Relaxed point defects in K3DySc2O6 (P63/mcm)

Each is one defect in a periodic cell, named by the atoms that it adds and removes. Nearby atoms may have rearranged, and its site needn't be the most stable one. Unless it was free, the lattice is the bulk crystal's, which may come from another functional.

Dy in place of one O atom (Dy7K18O35Sc12, charge +2, atomic moments summing to 0.8 μB), loosely relaxed in r2SCAN:
72
Lattice="8.5508 4.9368 0 0 9.8736 0 0 0 12.286" pbc="T T T"
Dy 2.823 4.866 0.008
Dy 8.499 4.918 0.031
Dy 5.643 9.828 0.016
Sc 8.511 11.481 0.01
O 4.815 4.888 1.085
O 1.852 6.589 1.088
O 7.457 6.666 1.065
O 4.675 8.075 1.079
O 7.633 9.802 1.133
O 7.503 13.041 1.099
O 1.871 3.045 1.162
O 4.453 11.464 1.178
Dy 2.465 11.163 2.354
K 6.455 8.161 3.011
K 6.738 4.931 3.062
K 0.956 5.077 3.093
K 3.769 6.527 3.085
K 0.914 8.154 3.075
K 6.655 11.498 3.077
K 4.063 3.51 3.183
K 0.313 2.304 3.292
K 4.19 9.516 3.346
O 1.93 10.258 4.476
O 1.899 3.322 5
O 7.669 9.825 5.02
O 4.768 11.571 4.996
O 7.584 13.068 5.021
O 4.882 4.951 5.112
O 1.906 6.66 5.064
O 7.472 6.659 5.143
O 4.738 8.047 5.163
Sc 2.866 1.686 6.001
Sc 0.015 6.583 6.14
Dy 0.037 9.881 6.055
Dy 2.872 4.909 6.174
Sc 5.747 6.536 6.222
Sc 8.541 8.258 6.223
Dy 5.729 9.861 6.196
Sc 5.753 13.152 6.156
Sc 2.931 8.075 6.261
O 3.638 9.866 7.108
O 1.033 1.701 7.155
O 3.864 3.182 7.206
O 1.015 8.175 7.188
O 0.868 4.94 7.261
O 6.672 4.888 7.256
O 6.721 8.185 7.328
O 6.721 11.57 7.251
O 3.821 6.628 7.356
K 1.877 3.287 9.131
K 1.859 9.824 9.104
K 4.78 11.475 9.112
K 4.779 4.895 9.2
K 7.606 6.541 9.212
K 1.846 6.558 9.248
K 4.764 8.197 9.24
K 7.619 13.134 9.222
K 7.599 9.873 9.253
O 0.95 1.664 11.116
O 3.853 3.209 11.087
O 3.7 9.802 11.082
O 0.841 4.872 11.221
O 6.552 4.87 11.193
O 3.793 6.561 11.161
O 0.965 8.139 11.243
O 6.654 8.145 11.177
O 6.631 11.541 11.219
Sc 2.865 11.478 11.848
Sc 2.85 8.09 12.24
Sc 5.666 6.532 12.269
Sc 8.46 8.196 12.254
Sc 5.707 13.161 12.26

Dy in place of one O atom (Dy7K18O35Sc12, charge +4, atomic moments summing to 0.6 μB), loosely relaxed in r2SCAN:
72
Lattice="8.5508 4.9368 0 0 9.8736 0 0 0 12.286" pbc="T T T"
Sc 5.737 3.349 0.028
Sc 0.147 3.383 0.019
Dy 2.914 4.992 0.035
Sc 0.02 6.664 0.014
Dy 5.789 9.909 0.045
O 1.98 3.269 1.086
O 4.876 5.019 1.114
O 4.751 8.184 1.066
O 4.731 11.641 1.061
O 7.623 13.192 1.134
O 8.156 6.174 1.214
O 1.81 7.155 1.24
O 7.784 9.92 1.17
Dy 0.814 9.265 1.962
K 3.879 3.327 3.135
K 1.174 4.721 3.108
K 3.763 6.654 3.119
K 6.674 8.188 3.077
K 6.34 11.436 3.101
K 6.559 4.977 3.171
K 3.797 9.825 3.178
K 0.951 2.021 3.255
K 0.357 7.145 3.482
O 1.291 9.516 3.992
O 7.549 6.704 5.037
O 4.712 8.143 5.037
O 7.731 9.9 5.011
O 4.819 4.938 5.111
O 4.641 11.593 5.078
O 7.413 13.022 5.123
O 1.937 3.253 5.151
O 1.942 6.565 5.168
Dy 8.546 14.764 5.967
Sc 5.754 6.581 6.133
Dy 5.703 9.87 6.129
Sc 0.003 3.298 6.179
Sc 5.717 3.307 6.191
Dy 2.879 4.938 6.235
Sc 2.923 8.067 6.207
Sc 2.942 1.801 6.294
Sc 8.519 11.463 6.305
O 3.636 9.858 7.101
O 1.007 1.647 7.155
O 6.639 4.947 7.209
O 1.009 8.196 7.178
O 6.7 8.191 7.246
O 0.843 4.932 7.33
O 3.872 6.692 7.322
O 6.682 11.526 7.324
O 3.861 3.201 7.374
K 7.618 6.653 9.033
K 1.974 9.907 9.062
K 7.6 13.158 9.109
K 1.917 3.384 9.197
K 4.756 4.974 9.161
K 1.885 6.629 9.222
K 4.82 8.291 9.17
K 7.62 9.854 9.278
K 4.812 11.538 9.256
O 1.112 1.869 11.078
O 6.444 4.997 11.079
O 3.88 3.355 11.199
O 3.881 6.694 11.16
O 1.051 8.273 11.182
O 3.763 9.944 11.218
O 6.762 11.663 11.25
O 0.935 5.031 11.283
O 6.834 8.076 11.355
Dy 8.449 5.14 11.642
Sc 2.991 8.249 12.112
Sc 2.978 1.817 12.172
Sc 5.634 6.609 12.251

Dy in place of one O atom (Dy7K18O35Sc12, charge -2, atomic moments summing to 0.8 μB), loosely relaxed in r2SCAN:
72
Lattice="8.5508 4.9368 0 0 9.8736 0 0 0 12.286" pbc="T T T"
Dy 8.505 4.944 0.085
O 1.739 3.32 1.039
O 1.742 6.561 1.041
O 4.758 4.94 1.102
O 7.421 6.712 1.059
O 4.492 8.275 1.131
O 7.56 9.878 1.129
O 4.49 11.466 1.135
O 7.423 13.044 1.054
Dy 2.683 9.891 2.14
K 3.775 3.288 3.047
K 6.675 4.941 3.036
K 3.772 6.583 3.049
K 0.846 1.92 3.109
K 0.929 4.94 3.051
K 0.853 7.956 3.115
K 6.759 8.074 3.062
K 6.753 11.68 3.058
K 4.798 9.869 3.493
O 2.027 9.871 4.989
O 7.646 9.873 5.033
O 1.87 3.27 5.063
O 4.877 4.933 5.068
O 1.868 6.595 5.061
O 7.572 6.668 5.075
O 7.574 13.076 5.076
O 4.812 8.085 5.158
O 4.809 11.66 5.159
Sc 2.891 8.225 6.064
Dy 0.054 9.873 6.075
Sc 2.889 11.521 6.07
Sc 0.033 3.286 6.178
Dy 2.888 4.935 6.166
Sc 0.033 6.584 6.179
Sc 5.736 6.561 6.194
Sc 5.739 13.185 6.193
Dy 5.762 9.873 6.308
O 1.016 1.715 7.229
O 1.017 8.157 7.223
O 3.727 9.873 7.234
O 3.863 3.243 7.284
O 0.875 4.936 7.275
O 6.646 4.937 7.282
O 3.863 6.629 7.28
O 6.751 8.161 7.33
O 6.75 11.586 7.327
K 1.876 3.295 9.181
K 4.759 4.936 9.196
K 1.875 6.582 9.18
K 7.574 6.556 9.244
K 4.727 8.205 9.203
K 1.844 9.872 9.153
K 4.725 11.54 9.204
K 7.578 13.187 9.243
K 7.566 9.873 9.259
O 3.7 9.87 10.999
O 0.868 1.737 11.114
O 3.834 3.28 11.09
O 0.783 4.941 11.12
O 3.829 6.587 11.079
O 0.868 8.136 11.121
O 6.594 8.168 11.145
O 6.592 11.58 11.143
O 6.482 4.924 11.172
Sc 2.726 1.699 12.086
Sc 2.739 8.164 12.082
Sc 5.632 3.318 12.229
Dy 2.778 4.937 12.24
Sc 5.627 6.569 12.245
Sc 8.458 8.242 12.26
Dy 5.563 9.873 12.26
Sc 8.457 11.509 12.256

Dy in place of one K atom (Dy7K17O36Sc12, charge +2), loosely relaxed in r2SCAN:
72
Lattice="8.5508 4.9368 0 0 9.8736 0 0 0 12.286" pbc="T T T"
Sc 2.856 1.663 0.06
Sc 2.865 8.21 0.061
Dy 0.061 9.874 0.058
Dy 5.688 9.874 0.054
O 1.862 3.249 1.101
O 4.875 4.936 1.073
O 1.859 6.625 1.095
O 7.546 6.655 1.083
O 7.706 9.873 1.083
O 7.549 13.095 1.088
O 2.016 9.873 1.35
O 4.559 8.401 1.43
O 4.556 11.349 1.429
K 0.857 1.766 3.062
K 3.795 3.399 3.062
K 0.942 4.939 3.062
K 6.666 4.94 3.059
K 3.793 6.477 3.062
K 0.859 8.109 3.061
K 6.715 8.222 3.06
Dy 3.708 9.876 3.061
K 6.712 11.528 3.061
O 4.563 8.392 4.707
O 4.56 11.358 4.71
O 2.025 9.872 4.778
O 1.856 3.247 5.026
O 4.869 4.936 5.048
O 1.853 6.628 5.032
O 7.544 6.654 5.037
O 7.701 9.872 5.042
O 7.548 13.096 5.034
Sc 2.851 1.665 6.077
Sc 0.007 3.306 6.135
Sc 5.764 3.342 6.149
Dy 2.851 4.936 6.128
Sc 5.755 6.534 6.15
Sc 2.861 8.21 6.076
Dy 0.053 9.874 6.071
Dy 5.685 9.874 6.078
Sc 8.548 11.505 6.136
O 1.015 1.689 7.194
O 3.888 3.17 7.158
O 6.597 4.939 7.224
O 3.884 6.701 7.163
O 1.019 8.184 7.188
O 6.649 8.156 7.195
O 3.692 9.876 7.153
O 6.646 11.591 7.199
O 0.882 4.939 7.265
K 1.92 3.252 9.207
K 4.754 4.935 9.2
K 1.918 6.623 9.207
K 7.63 6.603 9.204
K 4.732 8.252 9.21
K 1.928 9.873 9.209
K 7.573 9.872 9.209
K 4.732 11.494 9.21
K 7.633 13.146 9.204
O 0.887 4.939 11.145
O 1.019 1.688 11.221
O 6.6 4.938 11.182
O 1.023 8.184 11.226
O 6.651 8.158 11.22
O 6.649 11.588 11.215
O 3.89 3.166 11.258
O 3.885 6.704 11.252
O 3.695 9.875 11.267
Sc 0.014 3.306 12.275
Sc 5.77 3.347 12.253
Dy 2.855 4.936 12.281
Sc 5.76 6.528 12.253
Sc 0.005 6.569 12.274

Sc in place of one O atom (Dy6K18O35Sc13, charge +1, atomic moments summing to 1.8 μB), loosely relaxed in r2SCAN:
72
Lattice="8.5508 4.9368 0 0 9.8736 0 0 0 12.286" pbc="T T T"
O 1.816 3.244 1.015
O 1.821 6.627 1.016
O 4.806 4.932 1.094
O 7.525 6.663 1.068
O 4.66 8.155 1.064
O 7.634 9.871 1.066
O 4.666 11.565 1.085
O 7.528 13.079 1.071
Sc 3.471 9.863 1.347
K 0.887 1.725 3.11
K 3.767 3.276 3.074
K 0.923 4.937 3.055
K 6.645 4.934 3.078
K 3.767 6.596 3.074
K 0.891 8.149 3.11
K 6.629 8.212 3.063
K 6.637 11.534 3.066
K 3.987 9.883 3.705
O 1.856 3.216 5.048
O 4.828 4.935 5.037
O 1.857 6.654 5.048
O 7.542 6.651 5.046
O 7.644 9.872 5.023
O 7.544 13.094 5.047
O 4.729 8.108 5.133
O 1.985 9.872 5.129
O 4.731 11.641 5.14
Dy 2.849 4.935 6.13
Dy 8.544 4.937 6.141
Sc 8.542 8.227 6.129
Sc 8.541 11.519 6.13
Sc 2.826 1.673 6.222
Sc 5.703 3.306 6.16
Sc 5.7 6.566 6.157
Sc 2.828 8.2 6.219
Dy 5.738 9.873 6.255
O 0.847 4.936 7.214
O 0.975 1.729 7.265
O 3.817 3.239 7.283
O 6.574 4.936 7.255
O 3.817 6.634 7.28
O 0.975 8.144 7.263
O 6.706 8.154 7.279
O 3.725 9.873 7.302
O 6.707 11.591 7.28
K 1.856 3.35 9.145
K 1.855 6.521 9.142
K 4.777 4.932 9.169
K 7.57 6.562 9.188
K 4.751 8.203 9.174
K 1.861 9.872 9.179
K 7.631 9.871 9.174
K 4.75 11.538 9.177
K 7.572 13.18 9.19
O 0.892 1.728 11.089
O 3.882 3.299 11.079
O 3.878 6.556 11.063
O 0.894 8.144 11.091
O 6.665 8.137 11.126
O 6.667 11.6 11.128
O 0.834 4.935 11.155
O 6.558 4.924 11.19
O 3.637 9.871 11.276
Sc 2.723 1.855 11.975
Sc 2.734 8.006 11.966
Dy 5.791 9.87 12.102
Sc 5.697 3.313 12.267
Dy 2.841 4.933 12.254
Dy 8.503 4.935 12.272
Sc 5.696 6.556 12.268
Sc 8.515 8.235 12.259
Sc 8.518 11.507 12.259

Sc in place of one O atom (Dy6K18O35Sc13, charge +3), loosely relaxed in r2SCAN:
72
Lattice="8.5508 4.9368 0 0 9.8736 0 0 0 12.286" pbc="T T T"
Sc 0.11 3.308 0.004
Sc 5.743 3.315 0.012
Dy 2.931 4.936 0.005
Sc 0.106 6.57 0.003
Sc 5.742 6.561 0.01
Dy 5.774 9.875 0.06
O 1.945 3.225 1.09
O 4.901 4.939 1.113
O 1.946 6.653 1.089
O 4.77 8.134 1.112
O 4.772 11.608 1.117
O 7.832 6.412 1.167
O 7.78 9.874 1.163
O 7.833 13.332 1.164
Sc 0.346 9.872 2.099
K 3.808 3.255 3.106
K 1.141 4.937 3.065
K 3.808 6.618 3.108
K 6.562 8.26 3.099
K 3.691 9.873 3.131
K 6.561 11.486 3.1
K 6.382 4.935 3.247
K 0.754 2.336 3.265
K 0.75 7.538 3.264
O 1.153 9.874 3.946
O 7.724 9.873 5.018
O 4.795 4.935 5.149
O 7.477 6.731 5.06
O 4.673 8.141 5.067
O 4.672 11.604 5.067
O 7.478 13.014 5.061
O 1.937 3.279 5.16
O 1.934 6.597 5.158
Dy 8.547 4.937 5.947
Dy 5.694 9.873 6.121
Dy 2.869 4.94 6.245
Sc 5.741 6.584 6.179
Sc 8.535 8.257 6.212
Sc 8.533 11.488 6.213
Sc 5.742 13.163 6.181
Sc 2.939 1.809 6.268
Sc 2.938 8.063 6.268
O 3.635 9.873 7.104
O 1.01 1.659 7.158
O 6.644 4.936 7.203
O 1.011 8.217 7.156
O 0.835 4.935 7.316
O 6.684 8.199 7.279
O 6.684 11.546 7.279
O 3.869 3.194 7.365
O 3.872 6.681 7.366
K 7.62 6.628 9.097
K 1.992 9.873 9.073
K 7.62 13.117 9.097
K 1.924 3.323 9.223
K 4.8 4.936 9.208
K 1.924 6.55 9.221
K 4.815 8.264 9.267
K 7.618 9.873 9.274
K 4.815 11.485 9.267
O 1.104 1.779 11.096
O 6.541 4.93 11.115
O 1.1 8.096 11.092
O 3.94 3.228 11.191
O 0.923 4.937 11.222
O 3.939 6.648 11.189
O 6.792 8.108 11.288
O 3.735 9.876 11.275
O 6.791 11.637 11.287
Dy 0.055 9.877 11.67
Sc 2.959 1.725 12.243
Sc 2.958 8.152 12.241

Sc in place of one O atom (Dy6K18O35Sc13, charge +5), loosely relaxed in r2SCAN:
72
Lattice="8.5508 4.9368 0 0 9.8736 0 0 0 12.286" pbc="T T T"
Sc 2.877 1.842 0.092
Sc 2.871 8.026 0.094
Dy 5.984 9.87 0.157
O 2.112 9.872 0.823
O 4.927 4.938 1.039
O 4.753 8.199 1.008
O 4.758 11.55 1.008
O 1.968 3.249 1.104
O 7.955 6.387 1.099
O 1.967 6.624 1.113
O 7.941 13.348 1.092
O 7.821 9.877 1.178
Sc 0.53 9.86 2.02
K 3.862 3.28 3.132
K 1.216 4.929 3.1
K 3.856 6.604 3.133
K 6.542 8.255 3.122
K 3.701 9.873 3.126
K 6.52 11.489 3.127
K 6.489 4.942 3.186
K 0.703 2.355 3.278
K 0.67 7.495 3.284
O 1.155 9.861 3.875
O 7.494 6.728 5.034
O 4.689 8.158 5.045
O 7.75 9.877 4.983
O 4.684 11.589 5.047
O 7.486 13.021 5.038
O 1.97 3.266 5.132
O 4.833 4.939 5.093
O 1.968 6.608 5.133
Dy 8.549 4.937 5.924
Sc 5.764 6.581 6.146
Dy 5.724 9.873 6.105
Sc 5.76 13.172 6.148
Sc 2.966 1.812 6.248
Sc 0.012 3.323 6.19
Dy 2.896 4.936 6.211
Sc 0.007 6.55 6.193
Sc 2.964 8.068 6.242
O 1.03 1.652 7.129
O 1.03 8.224 7.128
O 3.678 9.876 7.141
O 6.663 4.937 7.183
O 3.897 3.2 7.343
O 0.864 4.938 7.281
O 3.897 6.678 7.335
O 6.713 8.199 7.259
O 6.71 11.551 7.261
K 7.647 6.627 9.039
K 1.919 9.874 8.956
K 7.647 13.121 9.042
K 4.81 4.939 9.14
K 1.935 3.326 9.164
K 1.936 6.55 9.163
K 4.858 8.235 9.157
K 7.658 9.873 9.217
K 4.859 11.514 9.162
O 1.17 1.784 11.089
O 6.549 4.94 11.06
O 1.169 8.095 11.085
O 3.932 3.186 11.176
O 0.937 4.935 11.226
O 3.932 6.692 11.172
O 6.816 8.13 11.275
O 6.816 11.614 11.276
Dy 0.04 9.877 11.637
Sc 0.124 3.281 12.24
Sc 5.732 3.311 12.227
Dy 2.951 4.94 12.222
Sc 0.132 6.597 12.239
Sc 5.727 6.563 12.224

Sc in place of one O atom (Dy6K18O35Sc13, charge -1, atomic moments summing to 3.3 μB), loosely relaxed in r2SCAN:
72
Lattice="8.5508 4.9368 0 0 9.8736 0 0 0 12.286" pbc="T T T"
Dy 8.519 4.932 0.034
O 1.796 3.243 0.991
O 1.762 6.546 1.035
O 4.778 4.923 1.102
O 7.466 6.691 1.059
O 4.6 8.235 1.061
O 7.605 9.862 1.091
O 4.524 11.432 1.099
O 7.462 13.05 1.069
Sc 2.95 9.81 1.621
K 3.758 3.242 3.031
K 0.933 4.931 3.031
K 6.661 4.937 3.041
K 3.752 6.612 3.022
K 6.654 8.167 3.04
K 6.681 11.572 3.048
K 0.849 1.856 3.102
K 0.883 8.058 3.091
K 4.371 9.891 3.587
O 7.656 9.873 5.023
O 1.876 3.239 5.066
O 4.865 4.936 5.052
O 1.874 6.633 5.06
O 7.565 6.659 5.061
O 2.055 9.878 5.131
O 7.57 13.091 5.056
O 4.774 8.094 5.161
O 4.771 11.662 5.168
Dy 2.879 4.939 6.137
Sc 0.026 6.585 6.148
Dy 0.041 9.875 6.109
Sc 2.871 1.657 6.178
Sc 0.024 3.291 6.151
Sc 5.735 3.315 6.171
Sc 5.729 6.564 6.171
Sc 2.872 8.219 6.165
Dy 5.766 9.875 6.285
O 0.867 4.939 7.235
O 0.998 8.146 7.245
O 0.998 1.73 7.251
O 3.849 3.254 7.283
O 6.624 4.938 7.265
O 3.848 6.627 7.278
O 6.741 8.16 7.295
O 3.753 9.876 7.287
O 6.746 11.592 7.291
K 1.874 3.336 9.158
K 4.776 4.941 9.185
K 1.876 6.554 9.177
K 7.568 6.559 9.221
K 4.749 8.198 9.199
K 1.841 9.862 9.17
K 7.597 9.876 9.227
K 4.774 11.555 9.182
K 7.579 13.184 9.225
O 3.742 9.9 10.977
O 0.878 1.746 11.063
O 3.871 3.291 11.065
O 0.812 4.929 11.12
O 3.857 6.561 11.063
O 0.868 8.123 11.097
O 6.634 8.152 11.125
O 6.628 11.595 11.141
O 6.514 4.919 11.176
Sc 2.748 1.748 11.967
Sc 2.758 8.143 12.023
Sc 5.669 3.318 12.235
Dy 2.808 4.946 12.237
Sc 5.657 6.575 12.248
Sc 8.488 8.233 12.24
Dy 5.649 9.871 12.191
Sc 8.496 11.505 12.255

Sc in place of one O atom (Dy6K18O35Sc13, charge -3), loosely relaxed in r2SCAN:
72
Lattice="8.5508 4.9368 0 0 9.8736 0 0 0 12.286" pbc="T T T"
Sc 2.858 1.691 0.088
Dy 8.51 4.948 0.122
Sc 2.862 8.188 0.104
O 1.816 3.358 1.007
O 4.827 4.942 1.017
O 1.816 6.525 1.014
O 7.481 6.75 1.008
O 4.825 8.125 1.037
O 4.802 11.621 1.021
O 7.482 13.014 1.01
O 7.663 9.883 1.095
K 0.581 2.227 2.983
K 3.77 3.283 3.044
K 6.584 4.951 3.048
K 3.778 6.609 3.042
K 0.604 7.646 3.016
K 4.388 9.803 3.019
K 1.034 4.936 3.066
K 6.607 8.192 3.067
Sc 1.865 9.928 3.105
K 6.559 11.608 3.066
O 7.678 9.877 5.017
O 1.83 3.298 5.077
O 4.827 4.931 5.074
O 1.844 6.584 5.089
O 7.485 6.741 5.083
O 4.765 8.125 5.089
O 2.116 9.796 5.053
O 4.782 11.595 5.086
O 7.497 13 5.091
Dy -0.001 -0.001 5.945
Sc 2.868 1.66 6.073
Sc 2.872 8.189 6.14
Sc 0.003 3.29 6.18
Dy 2.862 4.926 6.187
Sc 0.001 6.579 6.188
Sc 5.713 6.576 6.182
Dy 5.706 9.87 6.19
Sc 5.71 13.158 6.186
O 0.991 1.686 7.195
O 6.612 4.934 7.246
O 0.986 8.172 7.226
O 3.847 3.219 7.292
O 0.87 4.936 7.313
O 3.849 6.639 7.309
O 6.696 8.174 7.323
O 3.739 9.863 7.276
O 6.696 11.567 7.33
K 1.896 3.234 9.196
K 4.782 4.937 9.182
K 7.646 6.541 9.191
K 1.89 6.634 9.214
K 4.721 8.251 9.215
K 1.888 9.877 9.239
K 7.599 9.875 9.186
K 4.716 11.497 9.209
K 7.643 13.207 9.198
O 3.852 3.23 11.09
O 0.85 4.944 11.061
O 6.595 4.938 11.113
O 3.848 6.665 11.104
O 6.692 8.188 11.056
O 6.695 11.566 11.061
O 0.983 1.7 11.207
O 0.989 8.189 11.233
O 3.671 9.872 11.256
Sc 5.704 3.297 12.202
Dy 2.862 4.939 12.173
Sc 5.706 6.593 12.206
Sc 8.546 8.246 12.201
Dy 5.703 9.881 12.207
Sc 8.542 11.512 12.212

Sc in place of one O atom (Dy6K18O35Sc13, charge +2, atomic moments summing to 0.9 μB), loosely relaxed in r2SCAN:
72
Lattice="8.5508 4.9368 0 0 9.8736 0 0 0 12.286" pbc="T T T"
Sc 5.711 6.555 -0.001
O 1.816 3.22 1.002
O 1.837 6.633 1.027
O 7.634 9.868 1.049
O 4.818 4.95 1.082
O 7.524 6.658 1.068
O 4.614 8.201 1.067
O 4.719 11.61 1.124
O 7.55 13.095 1.067
Sc 3.595 9.997 1.294
K 0.892 1.699 3.123
K 3.768 3.292 3.106
K 0.919 4.928 3.076
K 6.636 4.927 3.101
K 3.776 6.586 3.095
K 0.908 8.175 3.127
K 6.624 8.216 3.083
K 6.654 11.531 3.089
K 3.92 9.825 3.704
O 1.846 3.206 5.041
O 4.821 4.927 5.035
O 7.536 6.643 5.042
O 1.852 6.652 5.04
O 7.642 9.865 5.024
O 7.541 13.087 5.043
O 4.719 8.097 5.132
O 1.959 9.861 5.114
O 4.718 11.612 5.111
Dy 2.841 4.929 6.127
Dy 8.531 4.929 6.146
Sc 8.533 8.218 6.127
Sc 8.536 11.513 6.128
Sc 2.816 1.664 6.215
Sc 5.693 3.292 6.153
Sc 5.693 6.557 6.159
Sc 2.816 8.188 6.229
Dy 5.726 9.863 6.243
O 0.844 4.93 7.21
O 0.971 1.72 7.265
O 3.811 3.226 7.275
O 6.558 4.922 7.256
O 3.806 6.626 7.286
O 0.969 8.139 7.269
O 6.696 8.147 7.277
O 3.714 9.866 7.299
O 6.697 11.583 7.275
K 1.851 3.354 9.115
K 1.843 6.519 9.137
K 7.639 9.866 9.144
K 4.766 4.934 9.163
K 7.567 6.559 9.165
K 4.743 8.197 9.157
K 1.869 9.86 9.163
K 4.753 11.541 9.154
K 7.581 13.178 9.175
O 0.886 1.723 11.076
O 3.886 3.293 11.092
O 3.837 6.587 11.088
O 6.671 8.126 11.123
O 0.938 8.151 11.122
O 6.683 11.62 11.131
O 0.839 4.933 11.171
O 6.572 4.943 11.199
O 3.621 9.892 11.349
Sc 2.686 1.892 11.917
Sc 2.751 7.984 12.015
Dy 5.851 9.868 12.051
Sc 5.72 3.334 12.275
Dy 2.844 4.927 12.27
Dy 8.493 4.935 12.266
Sc 8.518 8.24 12.259
Sc 8.535 11.512 12.262

Sc in place of one O atom (Dy6K18O35Sc13, charge +4, atomic moments summing to 0.5 μB), loosely relaxed in r2SCAN:
72
Lattice="8.5508 4.9368 0 0 9.8736 0 0 0 12.286" pbc="T T T"
Sc 2.912 1.781 0.029
Sc 2.909 8.093 0.029
Dy 5.911 9.871 0.1
O 2.053 9.874 0.886
O 4.769 8.177 1.042
O 4.772 11.569 1.042
O 1.975 3.22 1.092
O 4.928 4.938 1.068
O 7.921 6.393 1.133
O 1.972 6.655 1.091
O 7.908 13.348 1.128
O 7.81 9.882 1.157
Sc 0.486 9.866 2.053
K 3.855 3.27 3.105
K 1.203 4.933 3.067
K 3.852 6.609 3.106
K 6.557 8.261 3.096
K 3.696 9.874 3.103
K 6.547 11.485 3.098
K 6.474 4.94 3.194
K 0.726 2.352 3.268
K 0.709 7.51 3.27
O 1.158 9.867 3.912
O 7.497 6.728 5.031
O 4.694 8.151 5.034
O 7.751 9.875 4.981
O 4.691 11.596 5.035
O 7.494 13.019 5.034
O 1.969 3.273 5.125
O 4.831 4.937 5.093
O 1.967 6.602 5.124
Dy 0.009 9.874 5.933
Sc 5.762 6.582 6.141
Dy 5.718 9.873 6.096
Sc 5.76 13.167 6.142
Sc 2.964 1.81 6.236
Sc 0.01 3.323 6.187
Dy 2.896 4.939 6.207
Sc 0.007 6.55 6.188
Sc 2.963 8.066 6.233
O 1.033 1.66 7.127
O 1.033 8.216 7.126
O 3.662 9.875 7.089
O 6.66 4.936 7.177
O 6.714 8.199 7.248
O 6.714 11.549 7.248
O 3.893 3.2 7.328
O 0.864 4.937 7.283
O 3.895 6.677 7.326
K 1.967 9.874 8.992
K 7.648 6.627 9.053
K 7.648 13.12 9.054
K 1.948 3.322 9.183
K 4.812 4.937 9.158
K 1.949 6.553 9.183
K 4.859 8.226 9.189
K 7.645 9.874 9.233
K 4.859 11.521 9.19
O 1.136 1.785 11.083
O 6.56 4.938 11.069
O 1.133 8.093 11.078
O 3.944 3.216 11.178
O 0.942 4.935 11.218
O 3.945 6.658 11.178
O 6.826 8.108 11.279
O 6.822 11.639 11.273
Dy 0.05 9.877 11.662
Sc 5.734 6.56 12.244
Sc 5.739 13.183 12.245
Sc 0.127 3.289 12.251
Dy 2.948 4.936 12.255
Sc 0.127 6.585 12.253

Sc in place of one O atom (Dy6K18O35Sc13, charge -2, atomic moments summing to 3.8 μB), loosely relaxed in r2SCAN:
72
Lattice="8.5508 4.9368 0 0 9.8736 0 0 0 12.286" pbc="T T T"
Sc 2.851 1.675 0.075
Sc 2.844 8.201 0.076
Dy 0.005 9.874 0.137
O 1.834 3.337 1.038
O 4.822 4.935 1.044
O 1.828 6.522 1.036
O 7.474 6.739 1.043
O 7.471 13.001 1.038
O 4.782 8.123 1.057
O 7.662 9.874 1.127
O 4.776 11.618 1.052
Sc 1.797 9.867 2.82
K 3.776 3.271 3.037
K 1.044 4.927 3.048
K 6.626 4.937 3.031
K 3.778 6.598 3.034
K 0.583 7.63 3.045
K 6.574 8.189 3.05
K 0.587 2.22 3.053
K 4.309 9.867 3.093
K 6.556 11.575 3.052
O 2.101 9.896 5.022
O 7.686 9.873 5.018
O 1.867 3.272 5.085
O 4.838 4.937 5.068
O 1.863 6.597 5.083
O 7.506 6.728 5.08
O 4.767 8.139 5.079
O 4.764 11.611 5.084
O 7.506 13.022 5.081
Dy 0.024 9.876 5.956
Sc 2.873 8.225 6.086
Sc 2.872 11.529 6.103
Sc 0.01 3.296 6.185
Dy 2.872 4.939 6.184
Sc 0.008 6.582 6.181
Sc 5.719 6.583 6.176
Dy 5.719 9.877 6.193
Sc 5.721 13.169 6.179
O 0.994 1.697 7.204
O 6.62 4.939 7.231
O 0.997 8.183 7.192
O 3.85 3.217 7.282
O 0.868 4.939 7.29
O 3.851 6.664 7.274
O 6.705 8.176 7.306
O 3.734 9.878 7.255
O 6.707 11.576 7.306
K 1.894 3.246 9.217
K 4.788 4.942 9.189
K 7.638 6.544 9.216
K 1.895 6.631 9.215
K 4.723 8.248 9.224
K 1.885 9.875 9.241
K 7.597 9.873 9.21
K 4.728 11.501 9.226
K 7.642 13.201 9.215
O 3.856 3.229 11.094
O 0.843 4.934 11.091
O 6.581 4.927 11.134
O 3.856 6.64 11.096
O 6.689 8.182 11.091
O 6.69 11.559 11.087
O 0.974 1.711 11.198
O 0.982 8.168 11.205
O 3.695 9.874 11.205
Dy 2.862 4.936 12.185
Sc 5.707 6.578 12.221
Sc 8.544 8.23 12.226
Dy 5.685 9.872 12.233
Sc 8.54 11.512 12.232
Sc 5.71 13.168 12.211
